Relaxed structures from a DFT study of Al on Sn's site in free-standing monolayer 1T-SnS2

They can include metastable forms and reference structures, such as a clean host or a free molecule. Learned potentials proposed many of the starting structures, and made any amorphous part.

A slab (AlS72Sn35, charge +1), relaxed in HSE06:
108
Lattice="21.9573 0 0 -10.9787 19.0156 0 0 0 19" pbc="T T F"
S 3.766 4.29 7.849
S 9.145 13.606 7.843
S -7.316 16.902 7.941
S 1.708 1.045 8.011
S 9.145 1.046 7.996
S 12.809 1.043 8.008
S 5.47 1.053 7.971
S 16.469 1.055 8.02
S 7.338 4.226 7.968
S 10.972 4.224 7.98
S 14.611 4.242 7.974
S 18.3 4.226 8.022
S 1.813 7.371 8.046
S 5.492 7.411 7.996
S 9.149 7.394 7.977
S 12.806 7.402 7.98
S 16.48 7.401 8.009
S 10.988 10.546 7.966
S -3.638 10.553 8.033
S 7.305 10.551 7.994
S 14.645 10.573 7.995
S -5.474 13.73 7.996
S -1.81 13.722 8.037
S 5.501 13.76 8.043
S 12.801 13.753 7.969
S -3.648 16.891 7.996
S 0.021 16.89 8.033
S 10.929 17.015 8.007
S 20.161 1.038 8.064
S -0.052 4.127 8.102
S -1.814 7.363 8.062
S 0.007 10.55 8.06
S 3.657 10.565 8.052
S 1.845 13.734 8.059
S 3.696 16.905 8.06
S 7.38 16.998 8.099
Sn 2.013 3.231 9.164
Sn 9.186 15.654 9.157
Al -10.935 18.989 9.331
Sn 5.533 3.156 9.403
Sn 9.153 3.162 9.436
Sn 12.784 3.171 9.437
Sn 16.4 3.209 9.427
Sn 7.33 6.338 9.43
Sn 10.978 6.339 9.433
Sn 3.68 6.363 9.443
Sn 14.624 6.359 9.438
Sn 9.155 9.498 9.429
Sn 12.816 9.508 9.435
Sn 7.307 12.647 9.439
Sn 11.011 12.646 9.399
Sn -7.311 12.69 9.433
Sn -5.492 15.848 9.432
Sn -9.153 15.892 9.403
Sn -7.359 18.997 9.405
Sn -3.666 19.002 9.434
Sn 14.642 0.017 9.484
Sn 18.308 0.129 9.52
Sn 20.023 3.096 9.523
Sn -0.009 6.309 9.525
Sn 18.284 6.327 9.485
Sn -5.486 9.511 9.461
Sn -1.827 9.496 9.507
Sn 1.827 9.502 9.506
Sn 5.493 9.505 9.474
Sn -3.653 12.675 9.475
Sn 0.004 12.674 9.51
Sn 3.663 12.682 9.505
Sn -1.824 15.842 9.476
Sn 1.841 15.849 9.506
Sn 5.51 15.869 9.522
Sn -0.001 19.011 9.46
S 3.591 2.143 10.802
S 1.851 5.157 10.846
S 7.438 14.832 10.841
S 10.915 14.836 10.797
S -9.229 18.006 10.775
S 7.301 2.108 10.885
S 10.959 2.116 10.899
S 14.595 2.138 10.904
S 5.483 5.26 10.862
S 9.142 5.281 10.883
S 12.795 5.29 10.885
S 16.424 5.308 10.904
S -3.662 8.434 10.935
S 3.667 8.428 10.934
S 7.33 8.446 10.896
S 10.976 8.459 10.882
S 14.625 8.467 10.899
S -5.498 11.625 10.907
S -1.831 11.615 10.947
S 5.513 11.626 10.932
S 9.165 11.638 10.858
S 12.802 11.64 10.882
S -7.344 14.808 10.868
S -3.672 14.797 10.909
S 0.005 14.794 10.946
S -5.516 17.97 10.87
S -1.837 17.964 10.907
S 1.844 17.97 10.934
S 18.121 2.214 10.97
S -1.824 5.209 10.954
S 0.009 8.422 10.962
S 1.84 11.615 10.958
S 3.69 14.796 10.961
S 5.557 17.99 10.951
S -0.514 1.509 11.157
S 9.42 18.712 11.154

A slab (AlS72Sn35, net moment 1 μB), relaxed in HSE06:
108
Lattice="21.9573 0 0 -10.9787 19.0156 0 0 0 19" pbc="T T F"
S 5.526 1.077 8.043
S 9.164 1.062 8.047
S 12.811 1.057 8.045
S 16.464 1.056 8.046
S 10.977 4.231 8.046
S 14.637 4.23 8.042
S 12.806 7.401 8.036
S 16.472 7.396 8.044
S -3.652 10.555 8.044
S 10.972 10.573 8.028
S 14.638 10.573 8.024
S -5.478 13.73 8.017
S -1.824 13.727 8.048
S 9.135 13.747 8.032
S 12.801 13.742 7.974
S -7.272 16.939 8.008
S -3.644 16.91 8.045
S 3.651 16.898 8.049
S 7.291 16.908 8.036
S 10.915 17.014 8.05
S 20.151 1.029 8.076
S 0.034 4.178 8.106
S 3.61 4.162 8.131
S 7.312 4.229 8.067
S 18.308 4.218 8.059
S -1.817 7.374 8.065
S 1.826 7.364 8.093
S 5.469 7.371 8.079
S 9.142 7.399 8.051
S 0.004 10.547 8.065
S 3.65 10.547 8.069
S 7.307 10.56 8.054
S 1.827 13.723 8.058
S 5.477 13.728 8.051
S 0.003 16.899 8.051
S 1.74 0.893 8.267
Sn 12.762 15.897 9.345
Sn 3.802 0 9.502
Sn 7.366 0 9.501
Sn 10.999 0 9.499
Sn 14.647 0 9.497
Sn 18.308 0 9.497
Al 21.741 0 9.5
Sn 20.128 3.125 9.521
Sn 5.497 3.188 9.537
Sn 9.16 3.178 9.503
Sn 12.814 3.174 9.494
Sn 16.469 3.166 9.494
Sn -0.007 6.31 9.541
Sn 3.645 6.315 9.547
Sn 7.322 6.348 9.514
Sn 10.981 6.35 9.493
Sn 14.639 6.344 9.488
Sn 18.297 6.326 9.503
Sn -1.83 9.493 9.508
Sn 1.826 9.493 9.528
Sn 5.484 9.503 9.515
Sn 9.149 9.523 9.493
Sn 12.805 9.523 9.473
Sn 16.463 9.513 9.486
Sn -7.334 12.701 9.454
Sn -3.657 12.667 9.488
Sn 0.002 12.666 9.508
Sn 3.659 12.671 9.511
Sn 7.318 12.69 9.494
Sn 10.971 12.705 9.458
Sn -5.482 15.828 9.466
Sn -1.819 15.838 9.498
Sn 1.835 15.842 9.503
Sn 5.49 15.85 9.5
Sn 9.15 15.89 9.474
Sn 1.784 3.118 9.654
S -9.239 18.122 10.735
S -0.065 2.001 10.948
S 10.983 2.116 10.947
S 14.631 2.118 10.945
S 12.807 5.292 10.94
S 16.456 5.286 10.946
S -3.672 8.454 10.946
S 10.983 8.469 10.936
S 14.629 8.468 10.932
S -5.51 11.645 10.923
S 9.161 11.642 10.934
S 12.804 11.652 10.908
S -3.667 14.787 10.935
S 7.329 14.799 10.937
S 11.011 14.838 10.891
S -7.369 14.854 10.87
S 5.484 17.96 10.948
S 9.171 17.986 10.921
S 3.706 2.077 10.995
S 7.336 2.106 10.956
S 18.269 2.108 10.959
S -1.844 5.267 10.965
S 1.821 5.273 11.026
S 5.5 5.287 10.985
S 9.155 5.289 10.953
S -0.008 8.442 10.973
S 3.659 8.443 10.978
S 7.326 8.461 10.957
S -1.837 11.616 10.95
S 1.827 11.616 10.964
S 5.493 11.622 10.956
S -0.001 14.785 10.953
S 3.659 14.787 10.955
S -5.452 17.938 10.96
S -1.813 17.954 10.953
S 1.834 17.959 10.951

A slab (AlS72Sn35, net moment 1 μB), relaxed in HSE06:
108
Lattice="21.9573 0 0 -10.9787 19.0156 0 0 0 19" pbc="T T F"
S 1.708 1.05 8.044
S 9.142 1.048 8.029
S 12.809 1.049 8.044
S 16.477 1.049 8.048
S 5.48 1.054 7.979
S -0.014 4.247 8.024
S 3.644 4.227 8.028
S 7.309 4.224 8.026
S 10.973 4.222 8.033
S 14.634 4.223 8.035
S 18.295 4.23 8.034
S -1.827 7.407 8.046
S 1.83 7.409 8.049
S 9.143 7.397 8.047
S 12.804 7.393 8.042
S 16.47 7.394 8.042
S 14.645 10.548 8.049
S 12.814 13.69 8.046
S -7.32 16.84 8.015
S -3.648 16.892 8.029
S 20.165 1.047 8.058
S 5.488 7.406 8.051
S -3.652 10.564 8.058
S 0.009 10.573 8.065
S 3.67 10.58 8.072
S 7.33 10.592 8.076
S 10.974 10.568 8.064
S -5.484 13.715 8.056
S -1.819 13.731 8.061
S 1.846 13.737 8.073
S 5.513 13.75 8.093
S 9.181 13.805 8.126
S 0.011 16.897 8.054
S 3.681 16.898 8.066
S 7.376 16.892 8.096
S 11.084 17.057 8.257
Sn 3.594 0.011 9.353
Sn 7.293 -0.001 9.463
Sn 10.974 0.001 9.492
Sn 14.65 0.005 9.501
Sn 18.338 0.02 9.503
Al -0.106 0.184 9.483
Sn 1.793 3.143 9.465
Sn -1.823 3.158 9.479
Sn 5.463 3.159 9.459
Sn 9.136 3.163 9.474
Sn 12.805 3.165 9.485
Sn 16.473 3.168 9.484
Sn -3.653 6.329 9.49
Sn 0 6.334 9.494
Sn 3.649 6.33 9.49
Sn 7.307 6.329 9.489
Sn 10.972 6.329 9.488
Sn 14.639 6.33 9.488
Sn -5.478 9.488 9.501
Sn -1.821 9.503 9.508
Sn 1.836 9.508 9.514
Sn 5.492 9.513 9.514
Sn 9.143 9.499 9.51
Sn 12.808 9.492 9.501
Sn -7.294 12.634 9.507
Sn -3.645 12.67 9.509
Sn 0.013 12.679 9.519
Sn 3.672 12.686 9.533
Sn 7.333 12.7 9.544
Sn 10.968 12.66 9.533
Sn -9.076 15.722 9.506
Sn -5.468 15.847 9.479
Sn -1.818 15.848 9.502
Sn 1.844 15.852 9.517
Sn 5.511 15.865 9.538
Sn 9.171 15.91 9.643
S -9.338 17.954 10.737
S -0.014 2.077 10.906
S 3.632 2.061 10.891
S 7.291 2.102 10.912
S 10.963 2.114 10.933
S 14.633 2.121 10.94
S 18.291 2.137 10.943
S -1.831 5.28 10.937
S 1.827 5.264 10.93
S 5.478 5.26 10.931
S 9.138 5.27 10.933
S 12.801 5.278 10.936
S 16.463 5.283 10.938
S 10.977 8.44 10.949
S 14.638 8.442 10.946
S -3.659 14.795 10.948
S -5.568 17.971 10.88
S -1.858 17.965 10.933
S 9.214 18.072 10.932
S -3.656 8.442 10.951
S 0.004 8.447 10.955
S 3.663 8.443 10.955
S 7.317 8.438 10.954
S -5.477 11.604 10.96
S -1.824 11.619 10.963
S 1.837 11.621 10.971
S 5.5 11.622 10.978
S 9.152 11.608 10.981
S 12.822 11.607 10.957
S -7.283 14.765 10.967
S 0.004 14.796 10.962
S 3.669 14.801 10.977
S 7.326 14.802 11.021
S 11.03 14.766 10.991
S 1.825 17.969 10.95
S 5.501 17.98 10.958

A slab (AlS72Sn35, charge -1), relaxed in r2SCAN+rVV10:
108
Lattice="21.931 0 0 -10.9655 18.9928 0 0 0 19" pbc="T T F"
S 5.466 1.05 8.038
S 16.465 1.048 8.03
S 9.132 1.052 8.04
S 12.796 1.051 8.036
S 0.001 4.225 8.024
S 3.642 4.212 8.043
S 7.306 4.221 8.044
S 10.964 4.221 8.042
S 14.623 4.221 8.035
S 18.291 4.21 8.035
S -1.823 7.389 8.043
S 1.826 7.388 8.047
S 12.794 7.389 8.045
S 16.454 7.386 8.043
S -3.653 10.553 8.049
S 10.964 10.555 8.047
S 14.621 10.557 8.047
S -5.481 13.718 8.042
S -1.826 13.714 8.049
S 1.827 13.713 8.05
S 5.481 13.716 8.043
S 9.141 13.733 8.042
S 12.79 13.733 8.041
S -7.308 16.88 8.023
S -3.656 16.878 8.039
S -0.001 16.878 8.042
S 3.655 16.876 8.035
S 7.308 16.879 8.02
S 1.748 1.01 8.063
S 20.184 1.01 8.06
S 5.477 7.385 8.053
S 9.135 7.389 8.05
S 0.001 10.552 8.053
S 3.654 10.551 8.054
S 7.308 10.556 8.052
S 10.966 16.973 8.062
Al 0 -0.001 9.489
Sn 3.577 0 9.492
Sn 7.282 -0.001 9.501
Sn 10.965 -0.001 9.502
Sn 14.648 -0.001 9.494
Sn 18.352 0.001 9.488
Sn -1.789 3.098 9.493
Sn 1.789 3.098 9.495
Sn 5.46 3.152 9.499
Sn 9.13 3.161 9.504
Sn 12.8 3.161 9.499
Sn 16.47 3.153 9.489
Sn -3.641 6.307 9.502
Sn 0 6.304 9.507
Sn 3.641 6.307 9.512
Sn 7.303 6.326 9.512
Sn 10.965 6.331 9.508
Sn 14.628 6.327 9.503
Sn -5.483 9.497 9.51
Sn -1.827 9.488 9.514
Sn 1.827 9.488 9.518
Sn 5.482 9.496 9.518
Sn 9.138 9.505 9.514
Sn 12.793 9.505 9.509
Sn -7.323 12.686 9.506
Sn -3.662 12.667 9.513
Sn 0 12.662 9.518
Sn 3.662 12.666 9.515
Sn 7.324 12.686 9.509
Sn 10.966 12.688 9.501
Sn -5.506 15.841 9.504
Sn -1.836 15.831 9.508
Sn 1.835 15.831 9.507
Sn 5.505 15.84 9.501
Sn -9.177 15.893 9.494
Sn 9.176 15.895 9.493
S 0 2.015 10.918
S -9.219 17.985 10.918
S 9.219 17.986 10.916
S 3.655 2.108 10.968
S 7.307 2.111 10.967
S 10.967 2.111 10.965
S 14.625 2.112 10.959
S 18.274 2.109 10.962
S -1.824 5.252 10.959
S 1.821 5.251 10.964
S 5.483 5.268 10.973
S 9.139 5.273 10.973
S 12.795 5.273 10.968
S 16.448 5.269 10.963
S -3.657 8.431 10.971
S -0.002 8.431 10.976
S 3.655 8.433 10.979
S 7.313 8.439 10.979
S 10.967 8.44 10.975
S 14.62 8.439 10.972
S -5.49 11.61 10.972
S -1.831 11.606 10.978
S 1.83 11.606 10.98
S 5.49 11.612 10.977
S 9.143 11.61 10.974
S 12.789 11.61 10.971
S -7.328 14.789 10.961
S -3.663 14.778 10.971
S 0 14.777 10.974
S 3.662 14.779 10.97
S 7.327 14.79 10.96
S 10.965 14.776 10.969
S -5.504 17.945 10.958
S -1.833 17.943 10.966
S 1.835 17.943 10.963
S 5.504 17.947 10.953

A slab (AlS72Sn35, charge -1), relaxed in HSE06:
108
Lattice="21.9573 0 0 -10.9787 19.0156 0 0 0 19" pbc="T T F"
S 0 4.227 8.045
S 7.313 4.222 8.046
S 10.979 4.222 8.043
S 14.645 4.222 8.046
S 9.146 7.396 8.043
S 12.811 7.396 8.043
S 7.316 10.572 8.05
S 10.979 10.571 8.045
S -7.317 16.902 8.045
S 7.317 16.902 8.045
S 1.751 1.011 8.086
S 5.47 1.048 8.055
S 9.144 1.05 8.051
S 16.487 1.049 8.055
S 20.206 1.011 8.086
S 12.814 1.05 8.051
S 3.642 4.212 8.056
S 18.314 4.212 8.056
S -1.826 7.395 8.055
S 1.826 7.395 8.054
S 5.481 7.393 8.05
S 16.476 7.393 8.05
S -3.656 10.566 8.056
S 0 10.565 8.06
S 3.656 10.566 8.056
S 14.641 10.572 8.05
S -5.486 13.737 8.055
S -1.829 13.733 8.06
S 1.829 13.733 8.06
S 5.487 13.737 8.055
S 9.152 13.755 8.054
S 12.805 13.755 8.054
S -3.661 16.899 8.055
S 0 16.899 8.057
S 3.661 16.899 8.055
S 10.979 16.994 8.086
Al 0 0 9.5
Sn 3.582 0 9.5
Sn 7.292 0 9.501
Sn 10.979 0 9.5
Sn 14.666 0 9.5
Sn 18.375 0.001 9.501
Sn -1.79 3.102 9.502
Sn 1.79 3.102 9.503
Sn 5.466 3.156 9.494
Sn 9.141 3.165 9.491
Sn 12.816 3.165 9.491
Sn 16.491 3.156 9.495
Sn -3.646 6.315 9.5
Sn 0 6.312 9.506
Sn 3.645 6.315 9.5
Sn 7.312 6.334 9.49
Sn 10.979 6.338 9.487
Sn 14.645 6.334 9.491
Sn -5.489 9.508 9.499
Sn -1.829 9.499 9.507
Sn 1.83 9.499 9.507
Sn 5.489 9.508 9.498
Sn 9.149 9.516 9.49
Sn 12.808 9.516 9.49
Sn -7.333 12.701 9.499
Sn -3.666 12.681 9.508
Sn 0 12.677 9.511
Sn 3.667 12.681 9.507
Sn 7.333 12.701 9.499
Sn 10.979 12.704 9.493
Sn -9.188 15.914 9.501
Sn -5.512 15.86 9.507
Sn -1.837 15.85 9.508
Sn 1.837 15.85 9.508
Sn 5.512 15.859 9.507
Sn 9.187 15.914 9.501
S 0 2.023 10.918
S 7.318 2.117 10.945
S 10.979 2.117 10.942
S 14.639 2.117 10.945
S -1.827 5.263 10.946
S 1.827 5.263 10.946
S 5.492 5.279 10.944
S 9.15 5.283 10.938
S 12.807 5.283 10.938
S 16.465 5.279 10.945
S -3.662 8.444 10.948
S 3.662 8.444 10.948
S 7.323 8.449 10.941
S 14.634 8.45 10.941
S 10.978 8.45 10.937
S -5.497 11.622 10.948
S 5.497 11.622 10.948
S 9.153 11.62 10.943
S 12.804 11.62 10.943
S -7.335 14.802 10.946
S 7.335 14.802 10.946
S -9.226 18.004 10.917
S -5.508 17.966 10.946
S -1.834 17.965 10.949
S 1.835 17.965 10.949
S 5.508 17.967 10.946
S 9.227 18.004 10.916
S 3.662 2.113 10.957
S 18.296 2.114 10.957
S 0 8.445 10.953
S -1.832 11.619 10.955
S 1.833 11.619 10.955
S -3.665 14.793 10.954
S 0 14.793 10.956
S 3.665 14.793 10.954
S 10.978 14.788 10.956

A slab (AlS72Sn35, charge -2, net moment 1 μB), relaxed in r2SCAN+rVV10:
108
Lattice="21.931 0 0 -10.9655 18.9928 0 0 0 19" pbc="T T F"
S 5.473 1.051 8.032
S 9.122 1.053 8.028
S 12.811 1.054 8.027
S 16.461 1.052 8.031
S 0 4.215 8.023
S 3.64 4.209 8.034
S 7.305 4.208 8.023
S 10.967 4.22 8.022
S 14.628 4.208 8.023
S 18.295 4.209 8.034
S -1.831 7.391 8.037
S 1.833 7.392 8.036
S 5.466 7.39 8.031
S 9.147 7.394 8.023
S 12.787 7.394 8.023
S 16.468 7.391 8.032
S -3.651 10.544 8.041
S 3.653 10.544 8.04
S 0.002 10.555 8.046
S 7.31 10.562 8.034
S 10.967 10.55 8.028
S 14.626 10.562 8.035
S -5.489 13.724 8.037
S -1.815 13.721 8.044
S 1.818 13.72 8.044
S 5.492 13.725 8.036
S 9.135 13.741 8.035
S 12.8 13.741 8.036
S -7.307 16.874 8.023
S -3.655 16.879 8.036
S 0.001 16.867 8.037
S 3.659 16.879 8.035
S 7.31 16.874 8.022
S 1.74 1.01 8.067
S 20.194 1.012 8.066
S 10.968 16.977 8.066
Al 0.002 0.001 9.495
Sn 3.58 0.001 9.495
Sn 7.285 0.001 9.496
Sn 10.967 0.001 9.496
Sn 14.649 0.001 9.495
Sn 18.353 0.002 9.494
Sn -1.787 3.1 9.497
Sn 1.79 3.1 9.496
Sn 5.462 3.154 9.488
Sn 9.132 3.162 9.487
Sn 12.802 3.162 9.487
Sn 16.472 3.155 9.488
Sn -3.64 6.308 9.498
Sn 0.002 6.306 9.504
Sn 3.644 6.309 9.498
Sn 7.305 6.328 9.489
Sn 10.967 6.332 9.486
Sn 14.629 6.328 9.489
Sn -5.481 9.497 9.501
Sn -1.826 9.49 9.51
Sn 1.829 9.49 9.509
Sn 5.484 9.498 9.501
Sn 9.14 9.505 9.492
Sn 12.795 9.505 9.492
Sn -7.322 12.686 9.501
Sn -3.66 12.667 9.511
Sn 0.002 12.663 9.514
Sn 3.664 12.667 9.509
Sn 7.326 12.687 9.5
Sn 10.967 12.689 9.493
Sn -5.503 15.841 9.505
Sn -1.833 15.833 9.507
Sn 1.837 15.833 9.507
Sn 5.506 15.841 9.503
Sn -9.175 15.894 9.496
Sn 9.178 15.896 9.496
S 0.002 2.017 10.925
S -9.225 17.984 10.924
S 9.228 17.986 10.923
S 3.659 2.12 10.968
S 7.309 2.115 10.957
S 10.968 2.127 10.956
S 14.625 2.114 10.956
S 18.276 2.12 10.968
S -1.83 5.252 10.96
S 1.834 5.252 10.96
S 5.477 5.268 10.96
S 9.151 5.273 10.954
S 12.784 5.272 10.954
S 16.458 5.269 10.96
S -3.656 8.432 10.967
S 0.002 8.443 10.973
S 3.659 8.432 10.966
S 10.967 8.44 10.955
S 7.316 8.451 10.961
S 14.62 8.451 10.961
S -5.5 11.605 10.969
S -1.818 11.602 10.978
S 1.822 11.602 10.977
S 5.504 11.607 10.968
S 9.136 11.605 10.963
S 12.799 11.605 10.963
S -7.326 14.788 10.961
S -3.66 14.79 10.973
S 0.002 14.778 10.974
S 3.665 14.79 10.972
S 7.33 14.788 10.96
S 10.968 14.782 10.971
S -5.493 17.945 10.96
S -1.843 17.942 10.965
S 1.847 17.942 10.964
S 5.497 17.944 10.958

A slab (AlS72Sn35, charge +2, net moment 1 μB), relaxed in HSE06:
108
Lattice="21.9573 0 0 -10.9787 19.0156 0 0 0 19" pbc="T T F"
S 16.392 1.109 7.66
S 3.755 4.263 7.674
S 14.579 4.26 7.721
S 18.21 4.269 7.652
S 9.165 13.634 7.675
S 5.446 1.043 7.839
S 9.123 1.049 7.801
S 12.775 1.056 7.762
S -0.016 4.135 7.824
S 7.322 4.22 7.779
S 10.949 4.233 7.761
S -1.825 7.374 7.797
S 1.824 7.37 7.803
S 5.493 7.408 7.775
S 9.14 7.4 7.765
S 12.787 7.418 7.759
S 16.451 7.426 7.758
S -3.649 10.565 7.813
S 0.007 10.554 7.824
S 3.66 10.566 7.818
S 7.311 10.557 7.776
S 10.985 10.566 7.778
S 14.632 10.592 7.798
S -5.486 13.744 7.828
S -1.818 13.729 7.829
S 1.844 13.736 7.826
S 5.509 13.754 7.807
S 12.8 13.777 7.836
S -3.665 16.897 7.83
S 0.006 16.895 7.816
S 3.683 16.911 7.803
S 7.391 16.966 7.831
S -7.335 16.914 7.852
S 1.663 1.013 8.012
S 10.936 17.067 8.005
S 20.289 0.964 8.087
Sn 2.026 3.234 9.033
Sn 9.193 15.647 9.034
Sn 18.142 0.139 9.074
Sn 19.927 3.241 9.06
Sn 14.581 0.013 9.21
Sn 5.542 3.157 9.248
Sn 9.146 3.169 9.238
Sn 12.759 3.184 9.201
Sn 16.359 3.233 9.16
Sn -0.007 6.331 9.249
Sn 7.326 6.343 9.224
Sn 10.965 6.347 9.22
Sn 3.686 6.365 9.221
Sn 14.601 6.375 9.198
Sn 18.258 6.385 9.204
Sn -5.497 9.529 9.242
Sn 5.492 9.508 9.248
Sn 9.149 9.5 9.224
Sn 12.808 9.512 9.236
Sn 7.31 12.643 9.223
Sn 11.015 12.639 9.247
Sn -0.021 19.013 9.246
Sn -1.829 9.514 9.268
Sn 1.827 9.509 9.27
Sn -7.307 12.685 9.272
Sn -3.652 12.679 9.277
Sn 0.003 12.677 9.284
Sn 3.659 12.681 9.272
Sn -5.482 15.843 9.292
Sn -1.827 15.841 9.279
Sn 1.827 15.844 9.272
Sn -9.128 15.859 9.336
Sn 5.495 15.858 9.255
Sn -7.322 18.992 9.339
Sn -3.66 19.002 9.274
Al -10.852 18.935 9.461
S 14.619 2.127 10.637
S 18.201 2.175 10.604
S -1.848 5.176 10.641
S 1.808 5.171 10.635
S 16.448 5.295 10.633
S 7.407 14.864 10.638
S 5.572 18.029 10.65
S 7.323 2.116 10.716
S 10.977 2.12 10.684
S 3.62 2.166 10.689
S 5.474 5.28 10.669
S 9.142 5.288 10.679
S 12.803 5.287 10.658
S -3.66 8.427 10.697
S -0.004 8.411 10.714
S 3.654 8.431 10.705
S 7.318 8.453 10.684
S 10.971 8.455 10.679
S 14.633 8.451 10.681
S -5.483 11.608 10.719
S -1.823 11.607 10.729
S 1.839 11.616 10.727
S 5.505 11.636 10.707
S 9.145 11.635 10.67
S 12.809 11.617 10.714
S -3.649 14.784 10.735
S 0.016 14.791 10.731
S 3.694 14.814 10.718
S 10.915 14.798 10.687
S -1.816 17.961 10.721
S 1.851 17.973 10.702
S -7.308 14.771 10.752
S -9.132 17.947 10.774
S -5.468 17.96 10.753
S -0.411 1.347 11.348
S 9.57 18.64 11.334

A slab (AlS72Sn35, charge +1, net moment 2 μB), relaxed in HSE06:
108
Lattice="21.9573 0 0 -10.9787 19.0156 0 0 0 19" pbc="T T F"
S 12.805 13.751 7.942
S 5.526 1.081 8.044
S 9.168 1.065 8.045
S 9.144 7.391 8.031
S 12.813 7.392 8.036
S 3.639 10.535 8.045
S 7.303 10.551 8.006
S 10.975 10.565 7.985
S 14.643 10.568 8.018
S -5.477 13.729 8.006
S -1.826 13.721 8.038
S 1.824 13.72 8.034
S 5.47 13.733 8.002
S 9.134 13.744 7.956
S -7.268 16.949 7.997
S -3.643 16.913 8.036
S 0.005 16.905 8.039
S 3.653 16.913 8.033
S 7.283 16.95 8
S 10.929 17.039 8.019
S 20.174 1.032 8.125
S 12.819 1.066 8.051
S 16.472 1.075 8.073
S 3.596 4.156 8.147
S 7.31 4.226 8.065
S 10.983 4.229 8.051
S 14.648 4.227 8.075
S 18.329 4.196 8.144
S -1.821 7.347 8.117
S 1.802 7.339 8.112
S 5.461 7.361 8.065
S 16.481 7.381 8.08
S -3.652 10.542 8.055
S -0.004 10.53 8.069
S 0.001 4.144 8.169
S 1.742 0.899 8.282
Sn 12.775 15.897 9.324
Sn -7.33 12.702 9.441
Sn 7.313 12.683 9.429
Sn 10.969 12.7 9.394
Sn 9.144 15.882 9.371
Sn 3.816 -0.002 9.507
Sn 7.37 0 9.499
Sn 10.995 0 9.497
Sn 14.633 0.001 9.505
Sn 18.268 0 9.525
Al 21.791 -0.001 9.517
Sn 5.501 3.187 9.542
Sn 9.159 3.18 9.507
Sn 12.809 3.179 9.515
Sn 7.321 6.348 9.502
Sn 10.978 6.352 9.492
Sn 14.632 6.35 9.515
Sn -1.833 9.495 9.532
Sn 1.824 9.492 9.531
Sn 5.482 9.499 9.484
Sn 9.146 9.521 9.454
Sn 12.802 9.523 9.456
Sn 16.461 9.516 9.503
Sn -3.657 12.667 9.485
Sn 0 12.663 9.494
Sn 3.654 12.666 9.478
Sn -5.476 15.828 9.457
Sn -1.819 15.836 9.484
Sn 1.83 15.837 9.48
Sn 5.479 15.839 9.462
Sn 16.457 3.178 9.552
Sn -0.011 6.316 9.607
Sn 3.648 6.313 9.551
Sn 18.29 6.334 9.57
Sn 1.795 3.116 9.689
Sn 20.12 3.139 9.663
S -9.231 18.112 10.74
S 10.986 14.861 10.843
S 9.152 5.296 10.95
S 7.326 8.473 10.931
S 10.973 8.485 10.917
S 14.618 8.482 10.942
S 5.5 11.631 10.912
S -5.515 11.653 10.923
S 9.157 11.663 10.879
S 12.785 11.671 10.88
S -3.665 14.786 10.927
S 0.004 14.784 10.94
S 3.665 14.785 10.926
S 7.345 14.812 10.87
S -7.376 14.854 10.854
S -1.81 17.948 10.949
S 1.835 17.948 10.949
S 9.189 17.984 10.902
S -0.048 1.982 11.005
S 3.714 2.069 11.011
S 7.338 2.103 10.959
S 10.982 2.112 10.954
S 14.625 2.105 10.974
S 18.255 2.077 11.028
S 5.502 5.289 10.986
S 12.799 5.299 10.957
S 16.446 5.291 10.999
S 3.663 8.449 10.969
S -3.675 8.469 10.984
S -0.003 8.456 11.006
S -1.834 11.625 10.955
S 1.833 11.623 10.952
S -5.446 17.931 10.96
S 5.48 17.937 10.952
S -1.845 5.284 11.055
S 1.827 5.269 11.058
